Relaxed point defects in ZnMo2O7 (P21)

Each is one defect in a periodic cell, named by the atoms that it adds and removes. Nearby atoms may have rearranged, and its site needn't be the most stable one. Unless it was free, the lattice is the bulk crystal's, which may come from another functional.

Rh in place of one Zn atom (Mo12O42RhZn5, charge +3, atomic moments summing to 1.9 μB), loosely relaxed in r2SCAN:
60
Lattice="4.9457 0 8.4462 5.2569 -8.8428 0.6955 10.825 0 -6.3597" pbc="T T T"
O 12.509 -4.231 -5.105
O 10.769 -0.566 -4.802
O 13.319 -8.458 -4.132
Mo 12.78 -3.221 -3.583
O 8.919 -3.579 -3.539
O 14.233 -3.738 -2.853
O 12.372 -1.496 -2.71
O 11.547 -3.939 -2.618
Rh 16.754 -8.768 -2.378
O 9.896 -0.206 -2.247
O 9.237 -6.16 -2.122
Zn 9.752 -4.287 -1.852
O 12.457 -8.4 -1.555
Mo 8.54 -7.647 -1.552
O 14.569 -6.446 -1.417
Zn 15.134 -4.547 -1.087
O 17.576 -7.988 -0.783
O 8.255 -3.593 -0.756
Mo 13.836 -7.848 -0.696
O 5.497 -4.177 -0.66
O 7.435 -6.208 -0.173
O 13.42 -3.979 -0.195
O 10.733 -4.688 -0.064
Mo 7.042 -4.529 0.067
O 8.682 -8.435 0.271
O 12.769 -6.622 0.503
Mo 12.264 -4.914 0.694
O 15.896 -4.72 0.783
O 14.267 -8.726 0.882
Mo 3.356 -0.154 1.269
O 2.84 -1.821 1.395
O 17.936 -6.561 1.462
Mo 17.449 -4.902 1.554
O 19.59 -8.662 1.702
O 7.015 -4.124 1.875
Mo 8.851 -0.27 2.031
O 8.569 -1.943 2.295
O 12.16 -4.415 2.45
O 13.537 -2.109 2.618
O 10.144 -8.794 2.716
Mo 14.146 -0.52 2.717
O 7.393 -8.046 2.934
O 12.763 -8.249 3.399
O 15.564 -8.607 3.547
Mo 7.169 -3.422 3.627
Zn 5.927 -0.009 3.797
O 6.458 -1.874 3.968
Mo 12.289 -3.566 4.176
O 6.067 -4.507 4.447
O 8.697 -3.675 4.425
O 11.504 -2.038 4.447
Zn 11.118 -0.144 4.575
O 4.079 -0.092 4.687
O 11.341 -4.652 5.133
Zn 9.536 -4.421 6.046
O 11.983 -7.969 6.085
O 9.136 -6.376 6.066
O 14.612 -8.793 6.224
Mo 8.389 -7.884 6.374
O 7.77 -3.99 7.015

Rh in place of one Zn atom (Mo12O42RhZn5, charge -1), loosely relaxed in r2SCAN:
60
Lattice="4.9457 0 8.4462 5.2569 -8.8428 0.6955 10.825 0 -6.3597" pbc="T T T"
O 12.504 -4.223 -5.226
O 10.587 -0.078 -5.051
O 13.111 -8.239 -4.153
O 9.086 -3.729 -3.45
Mo 12.754 -3.469 -3.437
O 11.95 -2.036 -2.965
O 14.353 -3.561 -2.683
Rh 16.673 -8.524 -2.609
O 11.759 -4.673 -2.615
O 9.314 -6.399 -1.953
Zn 9.928 -4.539 -1.82
O 14.91 -8.734 -1.739
O 12.223 -8.103 -1.482
Mo 8.583 -7.924 -1.532
O 14.444 -6.207 -1.215
Zn 15.108 -4.385 -1.08
O 17.567 -8.12 -0.896
Mo 13.803 -7.774 -0.788
O 8.224 -3.855 -0.812
O 5.466 -4.432 -0.672
O 7.397 -6.426 -0.087
O 10.683 -4.49 0.038
O 13.404 -3.782 -0.009
Mo 7.018 -4.743 0.064
O 8.8 -8.67 0.192
O 12.671 -6.405 0.717
O 15.963 -4.342 0.708
Mo 12.224 -4.727 0.828
O 14.145 -8.638 0.908
O 17.899 -6.366 1.27
Mo 3.489 -0.322 1.297
Mo 17.516 -4.679 1.45
O 3.032 -1.986 1.46
O 19.262 -8.653 1.61
O 6.959 -4.261 1.856
Mo 8.788 -0.333 1.976
O 5.057 -0.047 2.039
O 8.333 -2.004 2.077
O 12.12 -4.221 2.602
Mo 13.952 -0.329 2.689
O 7.559 -8.195 2.836
O 10.335 -0.114 2.762
O 13.503 -2.011 2.86
O 12.853 -8.258 3.544
Mo 7.195 -3.477 3.579
Zn 5.906 -0.075 3.838
O 6.499 -1.939 4.015
O 8.784 -3.692 4.272
Mo 12.449 -3.443 4.322
O 6.175 -4.566 4.467
Zn 11.162 -0.075 4.608
O 4.085 -0.148 4.687
O 11.766 -1.929 4.858
O 11.415 -4.559 5.178
O 9.292 -0.198 5.35
O 9.016 -6.346 5.775
Zn 9.547 -4.483 5.957
O 11.951 -8.121 6.193
Mo 8.291 -7.877 6.231
O 7.912 -3.773 6.955

Rh in place of one Zn atom (Mo12O42RhZn5, atomic moments summing to 0.9 μB), loosely relaxed in r2SCAN:
60
Lattice="4.9457 0 8.4462 5.2569 -8.8428 0.6955 10.825 0 -6.3597" pbc="T T T"
O 12.49 -4.166 -5.216
O 10.646 -0.147 -4.994
O 13.167 -8.283 -4.134
O 9.052 -3.689 -3.468
Mo 12.732 -3.403 -3.474
O 12.029 -1.869 -3.088
O 14.318 -3.602 -2.751
O 11.703 -4.506 -2.594
Rh 16.711 -8.637 -2.521
O 9.674 -0.062 -2.358
O 9.315 -6.332 -1.983
Zn 9.865 -4.454 -1.803
O 12.271 -8.169 -1.494
Mo 8.606 -7.849 -1.506
O 14.513 -6.315 -1.287
Zn 15.1 -4.445 -1.125
O 17.57 -8.177 -0.787
Mo 13.836 -7.844 -0.789
O 8.216 -3.755 -0.813
O 5.462 -4.384 -0.694
O 7.428 -6.338 -0.084
O 13.42 -3.821 -0.098
O 10.688 -4.51 0.035
Mo 7.015 -4.663 0.055
O 8.875 -8.542 0.246
O 12.694 -6.431 0.625
O 15.955 -4.454 0.69
Mo 12.249 -4.757 0.772
O 14.128 -8.627 0.933
O 17.938 -6.386 1.337
Mo 3.553 -0.271 1.312
O 3.137 -1.939 1.399
Mo 17.504 -4.711 1.46
O 19.375 -8.619 1.653
O 6.942 -4.169 1.839
Mo 8.795 -0.284 2.018
O 5.101 -0.014 2.076
O 8.37 -1.957 2.165
O 12.179 -4.27 2.555
Mo 14.013 -0.354 2.71
O 13.543 -2.019 2.806
O 10.346 -0.012 2.776
O 7.607 -8.208 2.912
O 12.86 -8.212 3.586
Mo 7.184 -3.45 3.587
Zn 5.95 -0.046 3.89
O 6.497 -1.921 4.063
O 8.76 -3.707 4.289
Mo 12.414 -3.493 4.28
O 6.136 -4.563 4.423
Zn 11.162 -0.09 4.597
O 11.683 -1.973 4.724
O 4.111 -0.134 4.722
O 11.404 -4.611 5.153
O 9.31 -0.14 5.397
O 8.994 -6.349 5.797
Zn 9.541 -4.477 5.956
O 11.967 -8.086 6.249
Mo 8.322 -7.884 6.277
O 7.871 -3.805 6.94

Rh in place of one Zn atom (Mo12O42RhZn5, charge +2, atomic moments summing to 0.9 μB), loosely relaxed in r2SCAN:
60
Lattice="4.9457 0 8.4462 5.2569 -8.8428 0.6955 10.825 0 -6.3597" pbc="T T T"
O 12.521 -4.168 -5.128
O 10.764 -0.43 -4.864
O 13.283 -8.404 -4.114
Mo 12.776 -3.232 -3.551
O 8.97 -3.644 -3.517
O 14.266 -3.703 -2.852
O 12.265 -1.557 -2.728
O 11.593 -4.067 -2.618
Rh 16.78 -8.77 -2.402
O 9.791 -0.167 -2.332
O 9.262 -6.232 -2.087
Zn 9.781 -4.359 -1.821
O 12.366 -8.294 -1.526
Mo 8.556 -7.722 -1.537
O 14.538 -6.408 -1.409
Zn 15.125 -4.543 -1.095
Mo 13.87 -7.892 -0.779
O 8.242 -3.644 -0.773
O 17.554 -8.094 -0.7
O 5.479 -4.232 -0.696
O 7.416 -6.247 -0.161
O 13.438 -3.912 -0.192
O 10.739 -4.67 -0.048
Mo 7.019 -4.568 0.05
O 8.732 -8.449 0.282
O 12.802 -6.537 0.541
Mo 12.29 -4.864 0.703
O 15.925 -4.639 0.763
O 14.175 -8.708 0.888
Mo 3.398 -0.147 1.302
O 2.861 -1.802 1.437
O 17.96 -6.472 1.455
Mo 17.481 -4.815 1.529
O 19.543 -8.628 1.707
O 6.952 -4.143 1.851
Mo 8.81 -0.284 2.013
O 8.461 -1.958 2.23
O 12.188 -4.361 2.472
O 10.205 -8.825 2.728
O 13.56 -2.077 2.688
Mo 14.123 -0.461 2.732
O 7.492 -8.024 2.984
O 15.569 -8.725 3.509
O 12.785 -8.242 3.475
Mo 7.159 -3.437 3.6
Zn 5.928 -0.028 3.832
O 6.452 -1.899 4.004
Mo 12.338 -3.558 4.203
O 6.079 -4.536 4.43
O 8.708 -3.699 4.353
O 11.576 -2.03 4.54
Zn 11.141 -0.132 4.575
O 4.081 -0.118 4.701
O 11.362 -4.658 5.123
O 9.329 -0.03 5.49
O 9.06 -6.365 5.963
Zn 9.536 -4.442 5.99
O 11.967 -8.01 6.145
Mo 8.366 -7.894 6.352
O 7.802 -3.907 6.976

Rh in place of one Zn atom (Mo12O42RhZn5, charge +3, atomic moments summing to 1.8 μB), loosely relaxed in HSE06:
60
Lattice="4.9457 0 8.4462 5.2569 -8.8428 0.6955 10.825 0 -6.3597" pbc="T T T"
O 12.514 -4.2 -5.118
O 10.742 -0.529 -4.788
O 13.303 -8.504 -4.142
O 8.895 -3.617 -3.559
Mo 12.785 -3.205 -3.607
O 14.212 -3.717 -2.872
O 11.553 -3.903 -2.652
O 12.332 -1.487 -2.711
Rh 16.73 -8.777 -2.352
O 9.932 -0.215 -2.193
O 9.289 -6.21 -2.054
Zn 9.753 -4.305 -1.875
O 12.505 -8.422 -1.558
Mo 8.571 -7.68 -1.51
O 14.549 -6.463 -1.418
Zn 15.163 -4.546 -1.089
O 8.257 -3.617 -0.767
O 17.595 -8.04 -0.742
O 5.526 -4.171 -0.68
Mo 13.764 -7.774 -0.634
O 7.424 -6.2 -0.196
O 13.41 -3.99 -0.182
O 10.746 -4.636 -0.026
Mo 7.047 -4.537 0.046
O 8.664 -8.428 0.312
O 12.726 -6.621 0.481
Mo 12.254 -4.879 0.7
O 15.909 -4.689 0.779
O 14.3 -8.699 0.867
Mo 3.321 -0.125 1.309
O 17.925 -6.502 1.476
O 2.821 -1.798 1.456
Mo 17.45 -4.863 1.556
O 19.552 -8.639 1.726
O 7.042 -4.126 1.841
Mo 8.864 -0.269 2.002
O 8.62 -1.931 2.249
O 12.172 -4.427 2.435
O 13.575 -2.109 2.602
O 10.096 -8.756 2.739
Mo 14.149 -0.521 2.718
O 7.393 -8.036 2.948
O 12.764 -8.287 3.353
O 15.531 -8.59 3.552
Mo 7.167 -3.452 3.588
Zn 5.943 -0.024 3.815
O 6.477 -1.91 3.908
Mo 12.289 -3.581 4.162
O 6.066 -4.52 4.389
O 8.672 -3.696 4.387
O 11.523 -2.066 4.42
Zn 11.107 -0.175 4.568
O 4.1 -0.095 4.746
O 11.336 -4.654 5.092
Zn 9.522 -4.429 6.03
O 12.052 -7.993 6.1
O 9.087 -6.389 6.056
O 14.636 -8.822 6.296
Mo 8.379 -7.899 6.381
O 7.763 -3.969 7.019

Rh in place of one Zn atom (Mo12O42RhZn5, charge +2, atomic moments summing to 0.9 μB), loosely relaxed in HSE06:
60
Lattice="4.9457 0 8.4462 5.2569 -8.8428 0.6955 10.825 0 -6.3597" pbc="T T T"
O 12.523 -4.148 -5.134
O 10.746 -0.424 -4.845
O 13.292 -8.42 -4.134
Mo 12.773 -3.229 -3.566
O 8.943 -3.654 -3.528
O 14.234 -3.696 -2.864
O 12.261 -1.549 -2.757
O 11.593 -4.038 -2.652
Rh 16.787 -8.778 -2.399
O 9.814 -0.151 -2.306
O 9.259 -6.252 -2.053
Zn 9.778 -4.362 -1.823
O 12.403 -8.295 -1.521
Mo 8.561 -7.728 -1.52
O 14.54 -6.423 -1.384
Zn 15.126 -4.541 -1.094
Mo 13.883 -7.895 -0.774
O 8.234 -3.656 -0.755
O 17.565 -8.101 -0.707
O 5.502 -4.228 -0.694
O 7.406 -6.234 -0.154
O 13.432 -3.927 -0.174
O 10.765 -4.67 -0.044
Mo 7.02 -4.57 0.053
O 8.722 -8.446 0.298
O 12.801 -6.53 0.535
Mo 12.295 -4.87 0.706
O 15.946 -4.634 0.77
O 14.174 -8.694 0.892
Mo 3.384 -0.141 1.307
O 2.869 -1.79 1.441
O 17.947 -6.455 1.463
Mo 17.48 -4.811 1.544
O 19.528 -8.625 1.711
O 6.965 -4.137 1.843
Mo 8.813 -0.279 2.006
O 8.475 -1.938 2.222
O 12.202 -4.365 2.462
O 10.174 -8.82 2.729
O 13.579 -2.058 2.677
Mo 14.134 -0.458 2.729
O 7.481 -8.045 2.974
O 15.547 -8.716 3.507
O 12.792 -8.253 3.454
Mo 7.156 -3.441 3.585
Zn 5.932 -0.031 3.837
O 6.459 -1.916 3.975
Mo 12.333 -3.567 4.184
O 8.679 -3.703 4.347
O 6.075 -4.519 4.398
O 11.585 -2.047 4.506
Zn 11.141 -0.14 4.578
O 4.078 -0.106 4.728
O 11.358 -4.65 5.091
O 9.33 -0.021 5.526
O 9.044 -6.389 5.987
Zn 9.532 -4.452 5.988
O 11.996 -8.022 6.161
Mo 8.354 -7.904 6.359
O 7.793 -3.921 6.995

Rh in place of one Zn atom (Mo12O42RhZn5, charge +1), loosely relaxed in HSE06:
60
Lattice="4.9457 0 8.4462 5.2569 -8.8428 0.6955 10.825 0 -6.3597" pbc="T T T"
O 12.507 -4.117 -5.171
O 10.674 -0.123 -4.957
O 13.2 -8.314 -4.156
O 8.995 -3.716 -3.496
Mo 12.687 -3.284 -3.509
O 11.987 -1.697 -3.13
O 14.213 -3.564 -2.778
O 11.653 -4.31 -2.622
Rh 16.743 -8.704 -2.491
O 9.722 -0.172 -2.321
O 9.311 -6.327 -1.955
Zn 9.805 -4.424 -1.789
O 12.369 -8.198 -1.514
Mo 8.612 -7.824 -1.48
O 14.608 -6.413 -1.305
Zn 15.087 -4.477 -1.124
O 17.553 -8.223 -0.754
Mo 13.898 -7.904 -0.791
O 8.172 -3.749 -0.789
O 5.459 -4.417 -0.683
O 7.426 -6.322 -0.07
O 13.431 -3.848 -0.126
O 10.731 -4.521 0.013
Mo 6.995 -4.668 0.067
O 8.864 -8.508 0.287
O 12.728 -6.431 0.555
Mo 12.272 -4.779 0.739
O 15.969 -4.474 0.724
O 14.128 -8.632 0.926
Mo 3.527 -0.209 1.329
O 17.905 -6.382 1.375
O 3.111 -1.859 1.418
Mo 17.489 -4.722 1.502
O 19.406 -8.591 1.671
O 6.931 -4.158 1.835
Mo 8.801 -0.294 2.012
O 8.386 -1.946 2.177
O 12.214 -4.279 2.508
Mo 14.058 -0.348 2.713
O 10.307 -8.817 2.784
O 13.611 -1.989 2.782
O 10.328 -0.011 2.772
O 7.586 -8.159 2.949
O 12.872 -8.231 3.559
Mo 7.149 -3.451 3.574
Zn 5.969 -0.036 3.897
O 6.474 -1.931 4.022
Mo 12.382 -3.536 4.24
O 8.688 -3.723 4.303
O 6.078 -4.539 4.383
O 11.679 -2.013 4.64
Zn 11.16 -0.12 4.591
O 4.098 -0.122 4.758
O 11.369 -4.625 5.102
O 9.33 -0.099 5.462
O 8.951 -6.384 5.843
Zn 9.524 -4.486 5.961
O 12.004 -8.074 6.254
Mo 8.309 -7.907 6.298
O 7.839 -3.843 6.977

Rh in place of one Zn atom (Mo12O42RhZn5, atomic moments summing to 1 μB), loosely relaxed in HSE06:
60
Lattice="4.9457 0 8.4462 5.2569 -8.8428 0.6955 10.825 0 -6.3597" pbc="T T T"
O 12.5 -4.162 -5.224
O 10.624 -0.138 -4.996
O 13.181 -8.288 -4.154
O 9.025 -3.696 -3.479
Mo 12.729 -3.419 -3.485
O 12.045 -1.903 -3.112
O 14.293 -3.616 -2.757
O 11.702 -4.506 -2.622
Rh 16.717 -8.63 -2.522
O 9.676 -0.05 -2.329
O 9.308 -6.351 -1.954
Zn 9.863 -4.461 -1.805
O 12.303 -8.163 -1.49
Mo 8.611 -7.856 -1.492
O 14.504 -6.333 -1.261
Zn 15.098 -4.45 -1.123
O 17.587 -8.166 -0.78
Mo 13.845 -7.851 -0.777
O 8.208 -3.769 -0.795
O 5.483 -4.381 -0.686
O 7.413 -6.327 -0.077
O 13.411 -3.836 -0.077
O 10.708 -4.505 0.04
Mo 7.016 -4.666 0.061
O 8.864 -8.54 0.254
O 12.684 -6.42 0.629
O 15.975 -4.448 0.696
Mo 12.247 -4.76 0.778
O 14.122 -8.615 0.94
O 17.924 -6.369 1.348
Mo 3.544 -0.265 1.31
O 3.152 -1.922 1.395
Mo 17.504 -4.708 1.467
O 19.362 -8.61 1.656
O 6.954 -4.161 1.832
Mo 8.797 -0.281 2.012
O 5.074 -0.01 2.072
O 8.386 -1.939 2.16
O 12.184 -4.26 2.546
Mo 14.019 -0.349 2.703
O 13.559 -1.999 2.798
O 10.328 -0.004 2.77
O 7.611 -8.215 2.89
O 12.867 -8.224 3.567
Mo 7.18 -3.454 3.573
Zn 5.949 -0.05 3.89
O 6.501 -1.938 4.033
O 8.733 -3.712 4.282
Mo 12.409 -3.495 4.265
O 6.136 -4.55 4.394
Zn 11.169 -0.09 4.596
O 11.694 -1.986 4.697
O 4.106 -0.12 4.75
O 11.403 -4.597 5.123
O 9.314 -0.127 5.425
O 8.986 -6.365 5.831
Zn 9.54 -4.48 5.958
O 11.995 -8.094 6.257
Mo 8.315 -7.888 6.283
O 7.864 -3.815 6.959

Rh in place of one Zn atom (Mo12O42RhZn5, charge -1), loosely relaxed in HSE06:
60
Lattice="4.9457 0 8.4462 5.2569 -8.8428 0.6955 10.825 0 -6.3597" pbc="T T T"
O 12.504 -4.206 -5.239
O 10.558 -0.055 -5.078
O 13.126 -8.24 -4.181
O 9.056 -3.741 -3.471
Mo 12.749 -3.533 -3.439
O 11.989 -2.124 -2.952
O 14.338 -3.655 -2.711
Rh 16.666 -8.456 -2.628
O 11.75 -4.727 -2.647
O 9.304 -6.429 -1.925
Zn 9.927 -4.555 -1.834
O 14.902 -8.725 -1.713
O 12.245 -8.097 -1.478
Mo 8.593 -7.945 -1.512
O 14.435 -6.237 -1.155
Zn 15.114 -4.405 -1.083
O 17.595 -8.059 -0.909
Mo 13.807 -7.793 -0.774
O 8.221 -3.877 -0.807
O 5.496 -4.424 -0.658
O 7.388 -6.418 -0.079
O 10.693 -4.479 0.035
O 13.397 -3.816 0.004
Mo 7.03 -4.748 0.07
O 8.795 -8.679 0.204
O 12.625 -6.396 0.732
O 15.994 -4.323 0.698
Mo 12.21 -4.73 0.831
O 14.128 -8.622 0.925
O 17.885 -6.339 1.286
Mo 3.478 -0.304 1.306
Mo 17.521 -4.669 1.45
O 3.044 -1.952 1.495
O 19.227 -8.656 1.597
O 6.996 -4.244 1.845
Mo 8.785 -0.312 1.982
O 5.026 -0.01 2.037
O 8.374 -1.975 2.088
O 12.108 -4.203 2.589
Mo 13.951 -0.327 2.671
O 7.571 -8.158 2.797
O 10.308 -0.056 2.766
O 13.523 -1.998 2.854
O 12.845 -8.267 3.541
Mo 7.197 -3.486 3.566
Zn 5.895 -0.086 3.846
O 6.492 -1.964 3.976
O 8.76 -3.688 4.278
Mo 12.442 -3.441 4.299
O 6.185 -4.565 4.432
Zn 11.177 -0.062 4.604
O 4.069 -0.137 4.696
O 11.776 -1.936 4.82
O 11.41 -4.537 5.142
O 9.301 -0.2 5.387
O 9.027 -6.356 5.829
Zn 9.553 -4.481 5.967
O 11.983 -8.151 6.214
Mo 8.289 -7.875 6.231
O 7.919 -3.777 6.978

In in place of one Zn atom (InMo12O42Zn5, charge +1), loosely relaxed in r2SCAN:
60
Lattice="4.9457 0 8.4462 5.2569 -8.8428 0.6955 10.825 0 -6.3597" pbc="T T T"
O 12.496 -4.166 -5.146
O 10.651 -0.059 -5.089
O 9.074 -3.65 -3.455
Mo 12.763 -3.471 -3.412
O 14.345 -3.765 -2.766
O 12.099 -1.924 -2.843
O 11.725 -4.576 -2.575
In 16.717 -8.832 -2.477
O 9.526 -0.184 -2.395
O 9.236 -6.341 -2.028
Zn 9.847 -4.492 -1.8
O 12.199 -8.079 -1.571
Mo 8.538 -7.866 -1.557
O 14.54 -6.404 -1.288
Zn 15.15 -4.54 -1.07
Mo 13.749 -7.881 -0.811
O 17.489 -7.869 -0.803
O 8.238 -3.808 -0.763
O 5.48 -4.348 -0.614
O 7.395 -6.395 -0.108
O 13.472 -3.866 -0.099
O 10.738 -4.508 0.015
Mo 7.033 -4.71 0.099
O 8.801 -8.64 0.184
O 12.703 -6.454 0.614
O 15.985 -4.515 0.746
Mo 12.28 -4.772 0.778
O 14.005 -8.701 0.878
Mo 3.501 -0.261 1.263
O 18.036 -6.359 1.408
O 19.325 -8.665 1.547
Mo 17.538 -4.704 1.519
O 2.995 -1.898 1.49
O 7.021 -4.274 1.903
Mo 8.734 -0.315 1.989
O 5.065 -0.053 1.982
O 8.342 -1.986 2.187
O 12.213 -4.265 2.564
Mo 14 -0.326 2.63
O 10.297 0 2.708
O 7.604 -8.1 2.847
O 13.594 -1.989 2.768
O 12.797 -8.248 3.555
Mo 7.177 -3.478 3.623
Zn 5.883 -0.087 3.834
O 6.384 -1.971 4.003
O 18.085 -8.276 4.224
Mo 12.429 -3.478 4.288
O 8.743 -3.633 4.38
O 6.165 -4.613 4.482
Zn 11.109 -0.08 4.522
O 3.985 -0.042 4.592
O 11.714 -1.935 4.669
O 11.417 -4.555 5.198
O 9.268 -0.134 5.346
O 9.093 -6.288 5.902
Zn 9.574 -4.373 6.033
O 11.906 -8.126 6.191
Mo 8.3 -7.784 6.243
O 7.876 -3.757 7.011

In in place of one Zn atom (InMo12O42Zn5, charge -1), loosely relaxed in r2SCAN:
60
Lattice="4.9457 0 8.4462 5.2569 -8.8428 0.6955 10.825 0 -6.3597" pbc="T T T"
O 10.646 -0.728 -5.626
O 12.311 -3.939 -5.106
O 13.456 -8.52 -4.154
O 8.929 -3.779 -3.529
Mo 12.692 -3.092 -3.411
O 12.136 -1.506 -3.074
In 16.441 -7.946 -2.974
O 14.224 -3.461 -2.611
O 11.577 -4.098 -2.504
O 9.481 -0.214 -2.303
O 9.339 -6.34 -2.082
Zn 9.805 -4.446 -1.81
O 12.185 -8.104 -1.561
Mo 8.678 -7.891 -1.628
O 14.547 -6.446 -1.215
Zn 14.989 -4.51 -1.084
O 17.647 -7.666 -0.933
O 8.251 -3.699 -0.794
Mo 13.742 -7.948 -0.748
O 5.516 -4.279 -0.469
O 7.479 -6.321 -0.127
O 13.276 -4.01 0.015
O 9.03 -8.6 0.089
O 10.565 -4.787 0.08
Mo 7.11 -4.652 0.124
O 12.618 -6.62 0.734
O 15.906 -4.314 0.686
O 13.696 -0.086 0.689
Mo 12.108 -4.964 0.869
O 14.067 -8.788 0.977
Mo 3.747 -0.27 1.191
O 3.165 -1.895 1.421
O 17.763 -6.242 1.602
Mo 17.389 -4.569 1.601
O 7.165 -4.228 1.926
O 5.346 -0.147 1.901
Mo 8.892 -0.305 2.074
O 8.527 -1.978 2.35
Mo 13.918 -0.724 2.436
O 13.258 -2.324 2.644
O 7.963 -8.028 2.71
O 11.916 -4.531 2.662
O 15.757 -8.773 3.379
O 12.968 -8.193 3.618
Mo 7.191 -3.485 3.677
Zn 5.998 -0.059 3.81
O 6.519 -1.931 4.097
Mo 12.27 -3.579 4.294
O 6.034 -4.559 4.407
O 8.693 -3.803 4.503
Zn 11.309 -0.086 4.493
O 4.1 -0.028 4.457
O 11.616 -2.013 4.705
O 9.342 -0.15 5.203
O 11.296 -4.607 5.313
O 12.002 -8.13 6.218
Mo 8.342 -7.889 6.192
Zn 9.503 -4.458 6.227
O 9.201 -6.386 6.343
O 7.863 -3.744 7.126

In in place of one Zn atom (InMo12O42Zn5, atomic moments summing to 0.9 μB), loosely relaxed in r2SCAN:
60
Lattice="4.9457 0 8.4462 5.2569 -8.8428 0.6955 10.825 0 -6.3597" pbc="T T T"
O 12.44 -4.068 -5.166
O 10.699 -0.329 -5.122
O 9.027 -3.677 -3.466
Mo 12.75 -3.343 -3.427
O 12.149 -1.777 -2.88
O 14.305 -3.726 -2.747
O 11.667 -4.422 -2.599
In 16.571 -8.649 -2.435
O 9.469 -0.335 -2.297
O 9.282 -6.341 -1.977
Zn 9.841 -4.463 -1.798
O 12.149 -8.07 -1.644
Mo 8.566 -7.875 -1.563
O 14.714 -6.586 -1.399
Zn 15.131 -4.701 -1.116
Mo 13.685 -7.941 -0.804
O 8.247 -3.77 -0.766
O 17.548 -7.872 -0.711
O 5.466 -4.259 -0.617
O 7.348 -6.336 -0.102
O 13.53 -3.908 -0.092
O 10.764 -4.497 0.013
Mo 7.017 -4.65 0.093
O 8.799 -8.599 0.187
O 12.717 -6.483 0.547
O 15.998 -4.729 0.734
Mo 12.307 -4.804 0.759
O 13.986 -8.737 0.943
Mo 3.492 -0.213 1.282
O 19.399 -8.759 1.538
O 18.161 -6.363 1.548
O 3.063 -1.876 1.49
Mo 17.539 -4.746 1.554
O 7.002 -4.209 1.891
Mo 8.764 -0.298 2.024
O 8.372 -1.976 2.248
O 12.204 -4.39 2.56
Mo 14.046 -0.483 2.598
O 10.323 -8.808 2.675
O 13.526 -2.132 2.709
O 7.58 -8.082 2.855
O 15.607 -8.782 3.387
O 12.828 -8.206 3.582
Mo 7.174 -3.429 3.623
Zn 5.904 -0.025 3.828
O 6.406 -1.918 4.033
O 18.216 -8.366 4.228
Mo 12.401 -3.502 4.25
O 6.139 -4.569 4.443
O 8.73 -3.638 4.388
Zn 11.158 -0.073 4.48
O 11.678 -1.958 4.618
O 4.019 -0.045 4.552
O 11.378 -4.556 5.183
O 9.249 -0.148 5.303
O 9.129 -6.29 5.935
Zn 9.542 -4.374 6.047
O 11.916 -8.081 6.21
Mo 8.367 -7.81 6.271
O 7.826 -3.773 6.996

In in place of one Zn atom (InMo12O42Zn5, charge +1), loosely relaxed in HSE06:
60
Lattice="4.9457 0 8.4462 5.2569 -8.8428 0.6955 10.825 0 -6.3597" pbc="T T T"
O 12.499 -4.161 -5.155
O 10.63 -0.047 -5.072
O 9.044 -3.659 -3.464
Mo 12.752 -3.47 -3.434
O 12.097 -1.935 -2.882
O 14.31 -3.761 -2.776
O 11.722 -4.557 -2.607
In 16.725 -8.841 -2.474
O 9.547 -0.161 -2.362
O 9.234 -6.362 -1.996
Zn 9.842 -4.497 -1.8
O 12.241 -8.086 -1.563
Mo 8.545 -7.873 -1.54
O 14.533 -6.408 -1.259
Zn 15.146 -4.532 -1.071
Mo 13.765 -7.878 -0.797
O 17.518 -7.89 -0.806
O 8.227 -3.821 -0.745
O 5.497 -4.347 -0.611
O 7.383 -6.381 -0.099
O 13.461 -3.874 -0.081
O 10.758 -4.501 0.021
Mo 7.029 -4.712 0.104
O 8.793 -8.633 0.196
O 12.693 -6.438 0.617
Mo 12.278 -4.771 0.783
O 16.001 -4.51 0.751
O 14 -8.691 0.884
Mo 3.495 -0.265 1.263
O 18.013 -6.351 1.41
Mo 17.532 -4.708 1.525
O 3.016 -1.892 1.477
O 19.326 -8.656 1.559
O 7.024 -4.265 1.893
Mo 8.737 -0.315 1.981
O 5.039 -0.044 1.985
O 8.356 -1.97 2.178
O 12.22 -4.259 2.555
Mo 14.008 -0.325 2.628
O 7.602 -8.124 2.836
O 13.613 -1.973 2.761
O 15.533 -8.837 3.401
O 12.809 -8.258 3.534
Mo 7.172 -3.481 3.605
Zn 5.891 -0.088 3.838
O 6.396 -1.985 3.977
O 18.095 -8.289 4.204
Mo 12.423 -3.483 4.271
O 6.16 -4.595 4.448
O 8.713 -3.641 4.367
Zn 11.114 -0.083 4.524
O 11.723 -1.951 4.641
O 3.989 -0.033 4.628
O 11.412 -4.543 5.166
O 9.27 -0.122 5.377
O 9.08 -6.308 5.927
Zn 9.567 -4.377 6.029
O 11.937 -8.128 6.202
Mo 8.303 -7.792 6.26
O 7.862 -3.775 7.027
